Relaxed structures from a DFT study of In on Co's site at the basal ⟨a⟩ edge dislocation in Co (P63/mmc)

They can include metastable forms and reference structures, such as a clean host or a free molecule. Learned potentials proposed many of the starting structures, and made any amorphous part.

The defect in the dipole's cell (Co743In, net moment 1232 μB), relaxed in RPBE with the first 504 atoms held:
744
Lattice="39.1538 0 0 0.0682 24.4975 2.1788 0 0 8.7151" pbc="T T T"
Co 9.427 5.296 0.511
Co 12.111 5.293 0.528
Co 4.012 5.225 0.642
Co 6.728 5.303 0.561
Co 14.832 5.261 0.603
Co 19.924 0.987 0.742
Co 1.569 1.085 0.725
Co 17.309 1.12 0.718
Co 4.181 1.202 0.7
Co 14.694 1.227 0.691
Co 6.795 1.272 0.68
Co 9.428 1.291 0.673
Co 12.07 1.279 0.676
Co 25.227 4.828 0.71
Co 27.77 4.785 0.712
Co 30.311 4.782 0.713
Co 32.853 4.818 0.712
Co 22.678 4.904 0.705
Co 35.397 4.888 0.71
Co 20.113 5.01 0.694
Co 37.952 4.985 0.704
Co 1.378 5.101 0.686
Co 17.511 5.135 0.667
Co 27.724 0.73 0.791
Co 25.126 0.775 0.777
Co 22.529 0.862 0.76
Co 5.88 9.446 0.857
Co 10.704 9.447 0.927
Co 8.297 9.457 0.914
Co 13.114 9.45 0.887
Co 8.098 3.301 1.234
Co 10.758 3.294 1.22
Co 2.815 3.167 1.345
Co 16.056 3.208 1.316
Co 5.452 3.277 1.287
Co 13.414 3.287 1.257
Co 29.032 2.748 1.447
Co 23.881 2.838 1.432
Co 26.457 2.773 1.443
Co 31.605 2.765 1.446
Co 34.178 2.823 1.438
Co 21.295 2.939 1.408
Co 36.756 2.914 1.421
Co 0.197 3.033 1.391
Co 18.688 3.068 1.37
Co 26.546 6.84 1.409
Co 29.05 6.818 1.407
Co 31.555 6.834 1.409
Co 24.046 6.899 1.417
Co 34.058 6.886 1.416
Co 21.556 6.989 1.432
Co 36.555 6.968 1.428
Co 39.034 7.077 1.449
Co 24.162 10.996 1.392
Co 21.711 11.099 1.433
Co 21.816 15.221 1.413
Co 19.091 7.109 1.463
Co 2.326 7.209 1.496
Co 16.668 7.256 1.538
Co 19.27 11.233 1.478
Co 16.831 11.371 1.524
Co 19.377 15.364 1.459
Co 16.923 15.485 1.489
Co 7.018 15.61 1.521
Co 9.498 15.634 1.53
Co 11.977 15.621 1.527
Co 14.454 15.571 1.511
Co 4.726 7.351 1.606
Co 4.603 11.448 1.552
Co 7.053 11.51 1.598
Co 9.497 11.519 1.625
Co 11.937 11.513 1.614
Co 14.385 11.471 1.573
Co 7.105 7.394 1.748
Co 14.284 7.38 1.679
Co 9.499 7.357 1.81
Co 11.901 7.366 1.789
Co 8.084 5.301 2.708
Co 10.768 5.293 2.689
Co 13.466 5.29 2.739
Co 2.685 5.163 2.847
Co 16.184 5.202 2.819
Co 5.364 5.279 2.782
Co 24.104 8.946 2.848
Co 26.58 8.887 2.831
Co 24.179 13.047 2.793
Co 21.736 13.16 2.842
Co 21.909 17.282 2.842
Co 23.828 0.813 2.948
Co 21.228 0.921 2.93
Co 0.264 1.021 2.915
Co 2.875 1.147 2.892
Co 18.617 1.054 2.909
Co 5.487 1.244 2.867
Co 16.001 1.18 2.883
Co 8.109 1.286 2.854
Co 10.75 1.288 2.852
Co 13.384 1.26 2.861
Co 26.499 4.802 2.89
Co 29.041 4.779 2.891
Co 31.582 4.795 2.891
Co 34.124 4.849 2.89
Co 23.953 4.862 2.887
Co 36.673 4.933 2.886
Co 0.084 5.042 2.875
Co 21.398 4.954 2.88
Co 18.818 5.07 2.862
Co 21.639 9.041 2.872
Co 19.189 9.169 2.905
Co 2.234 9.27 2.934
Co 19.297 13.301 2.887
Co 16.854 13.429 2.932
Co 19.474 17.422 2.902
Co 17 17.535 2.927
Co 14.507 17.618 2.94
Co 6.996 17.656 2.944
Co 9.501 17.681 2.947
Co 12.005 17.668 2.946
Co 17.234 21.588 2.938
Co 4.356 21.657 2.92
Co 6.929 21.723 2.91
Co 12.077 21.736 2.91
Co 14.652 21.68 2.919
Co 9.502 21.751 2.907
Co 26.424 0.747 2.964
Co 16.754 9.315 2.956
Co 4.665 9.403 2.997
Co 14.325 9.43 3.032
Co 4.591 13.5 2.958
Co 14.402 13.522 2.971
Co 7.047 13.562 2.987
Co 9.499 13.581 2.998
Co 11.949 13.57 2.994
Co 22.46 21.324 3.022
Co 19.834 21.465 2.972
Co 9.501 9.449 3.107
Co 7.091 9.462 3.068
Co 11.908 9.45 3.091
Co 6.774 3.299 3.437
Co 9.428 3.297 3.399
Co 12.088 3.293 3.412
Co 1.503 3.099 3.549
Co 17.375 3.14 3.523
Co 4.133 3.23 3.496
Co 14.736 3.26 3.465
Co 25.169 2.801 3.617
Co 27.744 2.755 3.625
Co 30.319 2.752 3.626
Co 32.892 2.789 3.622
Co 22.59 2.884 3.6
Co 35.466 2.864 3.609
Co 19.995 3.001 3.57
Co 38.051 2.971 3.586
Co 27.798 6.824 3.586
Co 30.302 6.821 3.586
Co 22.799 6.94 3.602
Co 25.295 6.865 3.591
Co 32.807 6.855 3.591
Co 35.308 6.923 3.6
Co 20.319 7.046 3.622
Co 37.798 7.02 3.615
Co 1.109 7.141 3.646
Co 22.936 11.042 3.591
Co 25.389 10.961 3.555
Co 20.49 11.164 3.634
Co 23.031 15.149 3.56
Co 20.598 15.294 3.617
Co 15.861 19.616 3.647
Co 5.689 19.667 3.643
Co 8.231 19.712 3.642
Co 10.772 19.718 3.642
Co 13.314 19.685 3.644
Co 21.213 23.411 3.63
Co 18.601 23.545 3.607
Co 3.012 23.633 3.595
Co 5.606 23.722 3.579
Co 13.402 23.739 3.573
Co 15.998 23.662 3.589
Co 8.2 23.768 3.565
Co 10.802 23.773 3.561
Co 17.873 7.18 3.671
Co 3.531 7.281 3.721
Co 18.051 11.304 3.68
Co 3.38 11.396 3.708
Co 15.61 11.429 3.727
Co 18.152 15.428 3.654
Co 15.69 15.533 3.68
Co 5.779 15.585 3.692
Co 8.258 15.627 3.706
Co 10.738 15.632 3.709
Co 13.216 15.601 3.699
Co 23.664 19.266 3.73
Co 21.01 19.397 3.677
Co 18.421 19.517 3.656
Co 23.829 23.294 3.657
Co 15.473 7.331 3.782
Co 5.828 11.487 3.755
Co 8.277 11.519 3.794
Co 10.717 11.517 3.803
Co 13.16 11.499 3.775
Co 5.916 7.396 3.861
Co 13.095 7.382 3.925
Co 8.299 7.373 3.97
Co 10.701 7.354 3.988
Co 6.728 5.302 4.919
Co 9.427 5.296 4.868
Co 12.111 5.294 4.886
Co 14.694 1.227 5.049
Co 6.795 1.272 5.037
Co 9.428 1.291 5.031
Co 12.07 1.279 5.034
Co 1.378 5.101 5.043
Co 17.511 5.135 5.024
Co 4.011 5.226 4.999
Co 14.831 5.261 4.96
Co 25.342 8.911 5.017
Co 27.82 8.871 5.004
Co 22.87 8.989 5.038
Co 22.956 13.097 4.997
Co 20.517 13.23 5.044
Co 23.109 17.205 4.966
Co 27.724 0.73 5.149
Co 25.126 0.775 5.135
Co 22.529 0.862 5.118
Co 19.924 0.987 5.099
Co 1.569 1.085 5.083
Co 17.309 1.12 5.075
Co 4.181 1.202 5.058
Co 25.227 4.828 5.067
Co 27.77 4.785 5.07
Co 30.311 4.782 5.07
Co 32.853 4.818 5.07
Co 22.678 4.904 5.063
Co 35.397 4.888 5.068
Co 20.113 5.01 5.052
Co 37.952 4.985 5.061
Co 20.412 9.102 5.065
Co 1.014 9.201 5.09
Co 17.97 9.241 5.106
Co 3.45 9.34 5.14
Co 18.077 13.368 5.088
Co 15.628 13.481 5.131
Co 20.697 17.355 5.057
Co 18.241 17.482 5.096
Co 5.744 17.63 5.119
Co 13.257 17.647 5.123
Co 15.755 17.58 5.113
Co 8.248 17.673 5.125
Co 10.753 17.679 5.126
Co 18.531 21.53 5.132
Co 15.941 21.639 5.106
Co 5.642 21.695 5.093
Co 8.215 21.742 5.087
Co 10.789 21.749 5.087
Co 13.364 21.713 5.092
Co 5.88 9.446 5.214
Co 15.539 9.382 5.171
Co 13.114 9.45 5.245
Co 5.819 13.536 5.153
Co 8.274 13.576 5.174
Co 10.724 13.579 5.176
Co 13.175 13.552 5.164
Co 23.78 21.263 5.231
Co 21.144 21.395 5.174
Co 10.704 9.447 5.285
Co 8.297 9.457 5.272
Co 5.452 3.278 5.645
Co 8.099 3.301 5.591
Co 10.759 3.294 5.577
Co 13.414 3.287 5.615
Co 0.197 3.033 5.748
Co 18.688 3.068 5.727
Co 2.815 3.167 5.703
Co 16.056 3.208 5.674
Co 24.162 10.996 5.749
Co 6.902 23.75 5.75
Co 9.5 23.775 5.739
Co 12.103 23.761 5.744
Co 29.031 2.748 5.805
Co 23.881 2.838 5.789
Co 26.457 2.773 5.801
Co 31.605 2.765 5.803
Co 34.178 2.823 5.795
Co 21.295 2.939 5.766
Co 36.756 2.914 5.778
Co 26.546 6.84 5.767
Co 29.05 6.818 5.765
Co 31.555 6.834 5.767
Co 24.046 6.899 5.774
Co 34.058 6.886 5.774
Co 21.556 6.989 5.789
Co 36.555 6.968 5.786
Co 19.091 7.109 5.82
Co 39.034 7.077 5.806
Co 21.711 11.099 5.791
Co 19.27 11.233 5.835
Co 21.816 15.221 5.771
Co 19.377 15.364 5.816
Co 16.923 15.485 5.847
Co 19.71 19.459 5.843
Co 17.138 19.57 5.829
Co 6.96 19.694 5.821
Co 9.501 19.72 5.82
Co 12.043 19.706 5.822
Co 14.587 19.655 5.824
Co 22.522 23.348 5.822
Co 25.137 23.254 5.847
Co 19.906 23.478 5.797
Co 17.298 23.608 5.777
Co 4.309 23.683 5.766
Co 14.7 23.706 5.76
Co 2.326 7.209 5.854
Co 16.668 7.256 5.895
Co 4.603 11.448 5.91
Co 16.831 11.371 5.882
Co 14.385 11.471 5.93
Co 7.018 15.61 5.879
Co 9.498 15.634 5.888
Co 11.977 15.621 5.884
Co 14.454 15.571 5.869
Co 22.325 19.331 5.877
Co 4.726 7.352 5.964
Co 14.284 7.38 6.036
Co 7.053 11.51 5.956
Co 9.497 11.519 5.982
Co 11.937 11.513 5.972
Co 7.105 7.393 6.106
Co 11.901 7.366 6.147
Co 9.498 7.357 6.167
Co 10.768 5.293 7.047
Co 5.364 5.28 7.14
Co 8.084 5.301 7.065
Co 13.467 5.29 7.097
Co 2.875 1.147 7.249
Co 5.487 1.244 7.225
Co 16.001 1.18 7.24
Co 8.109 1.286 7.211
Co 10.75 1.288 7.21
Co 13.385 1.26 7.218
Co 26.499 4.802 7.247
Co 29.041 4.779 7.249
Co 31.582 4.795 7.249
Co 34.124 4.849 7.248
Co 23.953 4.862 7.244
Co 36.673 4.933 7.244
Co 0.084 5.042 7.233
Co 21.398 4.954 7.237
Co 18.818 5.07 7.22
Co 2.685 5.163 7.205
Co 16.184 5.202 7.176
Co 24.104 8.946 7.205
Co 26.58 8.887 7.188
Co 21.639 9.041 7.229
Co 24.179 13.047 7.151
Co 21.736 13.16 7.199
Co 19.297 13.3 7.245
Co 21.909 17.282 7.2
Co 26.424 0.747 7.322
Co 23.828 0.813 7.305
Co 21.228 0.921 7.288
Co 0.264 1.021 7.273
Co 18.617 1.054 7.266
Co 19.189 9.169 7.262
Co 2.234 9.27 7.291
Co 16.754 9.314 7.314
Co 16.854 13.429 7.289
Co 4.591 13.5 7.315
Co 14.402 13.522 7.328
Co 7.047 13.562 7.345
Co 19.474 17.422 7.259
Co 17.001 17.535 7.285
Co 14.507 17.618 7.297
Co 6.996 17.656 7.302
Co 9.501 17.681 7.305
Co 12.005 17.668 7.304
Co 19.834 21.465 7.33
Co 17.234 21.588 7.296
Co 4.356 21.658 7.278
Co 6.929 21.723 7.268
Co 12.077 21.736 7.267
Co 14.652 21.68 7.276
Co 9.502 21.751 7.265
Co 4.665 9.403 7.354
Co 14.325 9.43 7.389
Co 7.091 9.461 7.426
Co 11.908 9.45 7.449
Co 9.499 13.581 7.356
Co 11.949 13.57 7.351
Co 22.461 21.324 7.38
Co 9.501 9.449 7.464
Co 6.773 3.299 7.794
Co 9.428 3.296 7.756
Co 12.088 3.293 7.769
Co 14.736 3.26 7.823
Co 19.995 3.001 7.927
Co 38.051 2.971 7.944
Co 1.503 3.099 7.906
Co 17.375 3.14 7.881
Co 4.133 3.23 7.853
Co 27.798 6.824 7.944
Co 30.302 6.821 7.944
Co 25.295 6.865 7.948
Co 32.807 6.855 7.948
Co 22.936 11.042 7.948
Co 25.389 10.961 7.912
Co 23.031 15.149 7.917
Co 5.605 23.722 7.937
Co 13.402 23.739 7.93
Co 15.998 23.662 7.947
Co 8.2 23.768 7.922
Co 10.802 23.773 7.919
Co 25.169 2.801 7.975
Co 27.744 2.755 7.982
Co 30.319 2.752 7.983
Co 32.892 2.789 7.979
Co 22.59 2.884 7.958
Co 35.466 2.864 7.967
Co 22.799 6.94 7.959
Co 35.308 6.923 7.958
Co 20.319 7.046 7.98
Co 37.798 7.02 7.973
Co 1.109 7.141 8.003
Co 17.873 7.18 8.028
Co 20.49 11.164 7.992
Co 18.051 11.304 8.037
Co 20.598 15.294 7.975
Co 18.152 15.428 8.011
Co 15.69 15.532 8.037
Co 5.779 15.585 8.049
Co 21.01 19.397 8.035
Co 18.421 19.517 8.013
Co 15.861 19.616 8.005
Co 5.689 19.667 8
Co 8.231 19.712 7.999
Co 10.772 19.718 8
Co 13.314 19.685 8.001
Co 23.829 23.294 8.014
Co 21.214 23.411 7.987
Co 18.601 23.545 7.965
Co 3.012 23.633 7.953
Co 3.531 7.281 8.078
Co 15.473 7.33 8.139
Co 3.38 11.396 8.066
Co 15.61 11.429 8.085
Co 5.828 11.487 8.112
Co 13.16 11.5 8.132
Co 8.258 15.627 8.063
Co 10.738 15.632 8.067
Co 13.216 15.601 8.056
Co 23.664 19.265 8.088
Co 5.916 7.397 8.218
Co 8.276 11.519 8.152
Co 10.717 11.517 8.16
Co 8.298 7.372 8.327
Co 10.701 7.354 8.346
Co 13.095 7.382 8.282
Co 23.109 17.205 9.323
Co 25.342 8.911 9.374
Co 27.82 8.871 9.362
Co 22.87 8.989 9.395
Co 20.412 9.102 9.423
Co 1.014 9.201 9.448
Co 22.956 13.097 9.354
Co 20.517 13.23 9.401
Co 18.077 13.368 9.446
Co 20.697 17.355 9.415
Co 5.642 21.695 9.45
Co 8.215 21.742 9.444
Co 10.789 21.749 9.444
Co 13.364 21.713 9.449
Co 17.97 9.241 9.464
Co 3.45 9.34 9.498
Co 15.539 9.382 9.529
Co 5.819 13.536 9.511
Co 15.628 13.481 9.489
Co 8.274 13.576 9.531
Co 10.724 13.579 9.534
Co 13.175 13.551 9.521
Co 18.241 17.482 9.453
Co 5.744 17.63 9.477
Co 13.257 17.647 9.48
Co 15.755 17.58 9.471
Co 8.248 17.673 9.482
Co 10.753 17.679 9.484
Co 21.144 21.395 9.532
Co 18.531 21.53 9.49
Co 15.941 21.639 9.463
Co 23.78 21.263 9.588
Co 17.298 23.608 10.134
Co 4.309 23.683 10.124
Co 6.902 23.75 10.108
Co 14.7 23.706 10.117
Co 9.5 23.776 10.097
Co 12.103 23.761 10.102
Co 22.325 19.33 10.234
Co 19.71 19.459 10.2
Co 17.138 19.57 10.187
Co 6.96 19.694 10.178
Co 9.501 19.72 10.178
Co 12.043 19.706 10.179
Co 14.587 19.655 10.181
Co 22.522 23.348 10.18
Co 25.137 23.254 10.204
Co 19.906 23.478 10.154
Co 38.119 0.96 0.746
Co 30.322 0.735 0.794
Co 32.921 0.767 0.781
Co 35.518 0.846 0.765
Co 24.245 15.087 1.342
Co 26.615 10.936 1.364
Co 29.066 10.918 1.355
Co 31.517 10.919 1.36
Co 33.972 10.967 1.379
Co 36.428 11.056 1.423
Co 36.338 15.184 1.401
Co 38.783 15.321 1.449
Co 38.874 11.193 1.464
Co 2.161 11.331 1.507
Co 2.081 15.451 1.481
Co 4.545 15.548 1.504
Co 29.028 17.147 2.537
Co 26.649 17.124 2.584
Co 31.342 17.104 2.579
Co 26.626 12.989 2.748
Co 29.065 12.976 2.728
Co 31.505 12.976 2.74
Co 24.288 17.135 2.714
In 33.862 17.204 2.682
Co 29.058 8.863 2.823
Co 31.537 8.877 2.829
Co 34.017 8.926 2.845
Co 33.969 13.003 2.781
Co 36.423 13.113 2.826
Co 36.384 17.235 2.823
Co 36.817 0.901 2.936
Co 36.49 9.013 2.866
Co 38.947 9.131 2.892
Co 38.859 13.256 2.873
Co 2.145 13.392 2.916
Co 38.732 17.385 2.895
Co 2.027 17.506 2.92
Co 4.502 17.596 2.935
Co 1.776 21.559 2.943
Co 29.022 0.726 2.973
Co 31.622 0.746 2.968
Co 34.219 0.8 2.954
Co 35.723 21.334 3.02
Co 38.333 21.437 2.979
Co 25.098 21.223 3.079
Co 27.745 21.206 3.123
Co 30.408 21.202 3.127
Co 33.047 21.251 3.099
Co 27.864 15.046 3.434
Co 30.27 15.038 3.431
Co 27.84 10.921 3.537
Co 30.289 10.916 3.536
Co 32.743 10.941 3.548
Co 32.681 14.967 3.489
Co 25.456 15.052 3.485
Co 35.204 11.007 3.581
Co 37.655 11.123 3.624
Co 35.155 15.046 3.564
Co 37.58 15.243 3.609
Co 0.862 15.389 3.646
Co 3.147 19.592 3.649
Co 36.965 23.397 3.641
Co 0.414 23.513 3.616
Co 0.943 11.261 3.665
Co 3.314 15.504 3.673
Co 37.154 19.378 3.69
Co 0.591 19.489 3.659
Co 26.444 23.229 3.676
Co 29.078 23.21 3.682
Co 31.709 23.236 3.678
Co 34.346 23.289 3.661
Co 26.383 19.206 3.811
Co 29.071 19.206 3.839
Co 31.766 19.186 3.808
Co 34.524 19.404 3.796
Co 27.857 17.138 4.732
Co 30.251 17.132 4.736
Co 25.48 17.11 4.819
Co 25.403 13.01 4.948
Co 27.848 12.98 4.913
Co 30.287 12.972 4.91
Co 32.735 12.986 4.947
Co 32.617 17.072 4.901
Co 30.297 8.866 5.003
Co 32.777 8.898 5.015
Co 35.255 8.964 5.034
Co 35.194 13.057 4.99
Co 37.637 13.185 5.031
Co 35.097 17.207 4.988
Co 37.503 17.319 5.041
Co 30.321 0.731 5.149
Co 32.922 0.768 5.139
Co 35.517 0.845 5.125
Co 38.116 0.957 5.105
Co 37.72 9.068 5.057
Co 0.923 13.327 5.075
Co 3.367 13.45 5.116
Co 0.785 17.449 5.089
Co 3.257 17.555 5.109
Co 0.479 21.499 5.138
Co 3.067 21.612 5.109
Co 37.021 21.374 5.181
Co 26.418 21.208 5.284
Co 29.072 21.205 5.304
Co 31.735 21.199 5.289
Co 34.384 21.283 5.271
Co 26.663 15.044 5.634
Co 29.069 15.047 5.606
Co 31.475 15.022 5.636
Co 26.614 10.936 5.723
Co 29.064 10.916 5.714
Co 31.514 10.924 5.719
Co 33.973 10.967 5.74
Co 24.244 15.087 5.7
Co 33.917 15.058 5.679
Co 36.431 11.06 5.779
Co 38.876 11.193 5.823
Co 36.353 15.184 5.752
Co 38.789 15.323 5.807
Co 2.083 15.451 5.84
Co 38.453 19.431 5.85
Co 1.87 19.542 5.832
Co 4.419 19.634 5.824
Co 33.022 23.253 5.846
Co 35.657 23.337 5.83
Co 38.266 23.449 5.808
Co 1.714 23.575 5.784
Co 2.162 11.33 5.865
Co 4.545 15.548 5.862
Co 25.021 19.218 5.95
Co 35.846 19.322 5.904
Co 27.761 23.215 5.859
Co 30.399 23.214 5.856
Co 27.728 19.206 6.01
Co 30.404 19.205 6.005
Co 33.131 19.206 5.957
Co 26.67 17.123 6.939
Co 29.066 17.143 6.902
Co 31.467 17.127 6.949
Co 33.873 17.097 7.042
Co 26.628 12.989 7.106
Co 29.069 12.979 7.087
Co 31.511 12.974 7.104
Co 33.962 13.017 7.14
Co 24.296 17.136 7.071
Co 29.058 8.864 7.181
Co 31.536 8.876 7.187
Co 34.017 8.926 7.203
Co 36.49 9.012 7.224
Co 36.417 13.117 7.183
Co 38.855 13.26 7.232
Co 36.283 17.243 7.155
Co 38.706 17.386 7.245
Co 29.02 0.731 7.329
Co 31.621 0.744 7.323
Co 34.219 0.801 7.309
Co 36.818 0.9 7.292
Co 38.947 9.131 7.251
Co 2.143 13.394 7.274
Co 2.015 17.505 7.278
Co 4.5 17.596 7.293
Co 38.327 21.431 7.338
Co 1.774 21.557 7.301
Co 25.096 21.223 7.436
Co 35.704 21.305 7.399
Co 27.741 21.209 7.479
Co 30.387 21.217 7.473
Co 33.05 21.218 7.451
Co 27.87 15.049 7.792
Co 30.278 15.043 7.793
Co 32.693 15.046 7.82
Co 25.458 15.053 7.842
Co 27.84 10.923 7.895
Co 30.289 10.918 7.894
Co 32.744 10.94 7.903
Co 35.201 11.01 7.933
Co 35.13 15.098 7.878
Co 37.653 11.126 7.98
Co 0.941 11.262 8.022
Co 37.561 15.251 7.962
Co 0.854 15.392 8.003
Co 3.311 15.505 8.03
Co 37.144 19.363 8.047
Co 0.586 19.485 8.017
Co 3.146 19.591 8.006
Co 26.444 23.23 8.033
Co 29.077 23.216 8.041
Co 31.715 23.233 8.029
Co 34.337 23.282 8.012
Co 36.958 23.384 7.996
Co 0.412 23.511 7.974
Co 31.706 19.23 8.148
Co 34.461 19.245 8.093
Co 26.378 19.205 8.165
Co 29.052 19.21 8.197
Co 27.859 17.14 9.086
Co 30.256 17.137 9.084
Co 32.647 17.159 9.088
Co 25.481 17.111 9.173
Co 35.123 17.16 9.193
Co 25.404 13.011 9.305
Co 27.849 12.983 9.27
Co 30.29 12.98 9.271
Co 32.733 12.987 9.294
Co 35.199 13.052 9.335
Co 30.297 8.865 9.361
Co 32.777 8.896 9.371
Co 35.255 8.965 9.39
Co 37.721 9.067 9.414
Co 37.635 13.191 9.388
Co 0.922 13.329 9.431
Co 37.501 17.316 9.39
Co 0.784 17.449 9.444
Co 3.367 13.451 9.473
Co 3.256 17.554 9.464
Co 37.021 21.36 9.542
Co 0.477 21.496 9.496
Co 3.067 21.612 9.466
Co 26.417 21.208 9.64
Co 31.697 21.25 9.633
Co 34.392 21.269 9.593
Co 29.066 21.213 9.666
Co 26.669 15.045 9.99
Co 29.08 15.049 9.963
Co 33.912 14.985 10.001
Co 31.5 15.054 9.976
Co 1.713 23.574 10.141
Co 35.822 19.294 10.244
Co 38.449 19.426 10.208
Co 1.869 19.541 10.188
Co 4.419 19.633 10.181
Co 27.757 23.218 10.217
Co 30.388 23.231 10.223
Co 33.032 23.254 10.204
Co 35.653 23.34 10.181
Co 38.262 23.447 10.162
Co 25.022 19.216 10.309
Co 33.027 19.366 10.251
Co 27.72 19.208 10.37
Co 30.392 19.214 10.363
